Relaxed structures from a DFT study of Ca vacancy in CaSi2 (R-3m)

They can include metastable forms and reference structures, such as a clean host or a free molecule. Learned potentials proposed many of the starting structures, and made any amorphous part.

A periodic cell (Ca31Si64), relaxed in r2SCAN:
95
Lattice="0 -8.9353 10.1064 -7.7382 -4.4676 -10.1064 7.7382 -4.4676 -10.1064" pbc="T T T"
Ca -0.001 -8.93 -17.778
Si 0.003 -11.168 -15.65
Si -1.934 -7.817 -15.627
Si 1.934 -7.819 -15.622
Si -0.004 -8.945 -14.683
Ca 0.042 -11.234 -12.548
Ca -1.938 -7.82 -12.533
Ca 1.934 -7.833 -12.535
Si 0.031 -13.421 -10.537
Si -1.925 -10.069 -10.514
Si 1.934 -10.061 -10.503
Si -3.879 -6.684 -10.514
Si 0.001 -6.7 -10.515
Si 3.867 -6.7 -10.515
Si 0.005 -15.634 -9.683
Si -1.916 -12.297 -9.674
Si 1.934 -12.291 -9.683
Si -3.864 -8.932 -9.717
Si 0 -8.935 -9.704
Si 3.868 -8.935 -9.704
Si -5.804 -5.562 -9.674
Si -1.935 -5.584 -9.704
Si 1.934 -5.584 -9.7
Si 5.804 -5.584 -9.704
Ca -1.931 -14.523 -7.671
Ca 1.934 -14.52 -7.664
Ca -3.882 -11.161 -7.671
Ca 0.004 -11.171 -7.671
Ca 3.864 -11.171 -7.671
Ca -5.804 -7.833 -7.671
Ca -1.932 -7.817 -7.682
Ca 1.934 -7.82 -7.673
Ca 5.801 -7.817 -7.682
Ca -3.869 -4.462 -7.671
Ca -0.002 -4.466 -7.673
Ca 3.871 -4.466 -7.673
Si -3.867 -13.4 -5.544
Si -0.002 -13.402 -5.516
Si 3.87 -13.402 -5.516
Si -5.804 -10.052 -5.46
Si -1.936 -10.055 -5.544
Si 1.934 -10.053 -5.521
Si 5.805 -10.055 -5.544
Si -3.873 -6.701 -5.544
Si -0.001 -6.701 -5.527
Si 3.869 -6.702 -5.527
Si -1.936 -3.35 -5.521
Si 1.934 -3.35 -5.527
Si -1.946 -14.518 -4.577
Si 1.934 -14.519 -4.568
Si -3.864 -11.172 -4.582
Si -0.007 -11.161 -4.577
Si 3.876 -11.16 -4.577
Si -5.804 -7.812 -4.582
Si -1.94 -7.821 -4.593
Si 1.934 -7.818 -4.577
Si 5.809 -7.821 -4.593
Si -3.866 -4.478 -4.577
Si 0 -4.467 -4.577
Si 3.869 -4.467 -4.577
Ca -0.013 -13.395 -2.428
Ca 3.882 -13.395 -2.428
Ca -3.905 -13.333 -2.442
Ca -2.012 -10.056 -2.441
Ca 5.881 -10.056 -2.441
Ca 1.934 -10.048 -2.427
Ca -3.912 -6.766 -2.441
Ca -0.01 -6.707 -2.436
Ca 3.879 -6.707 -2.436
Ca -1.931 -3.352 -2.427
Ca 1.934 -3.339 -2.436
Si -1.943 -12.281 -0.396
Si 1.934 -12.287 -0.409
Si 5.811 -12.281 -0.397
Si -5.804 -12.249 -0.43
Si -3.901 -8.953 -0.431
Si -0.021 -8.935 -0.408
Si 3.889 -8.935 -0.408
Si -1.945 -5.602 -0.408
Si 1.934 -5.584 -0.415
Si 0.01 -2.216 -0.408
Si -3.874 -11.166 0.423
Si -0.001 -11.169 0.403
Si 3.869 -11.169 0.403
Si -1.954 -7.829 0.433
Si 1.934 -7.824 0.389
Si -0.006 -4.464 0.389
Ca -1.939 -10.055 2.435
Ca 1.934 -10.055 2.425
Ca 0.013 -6.694 2.436
Si -0.002 -8.932 4.562
Si -1.924 -10.05 5.529
Si 1.934 -10.046 5.513
Si -0.006 -6.704 5.524
Ca 0.035 -8.866 7.665
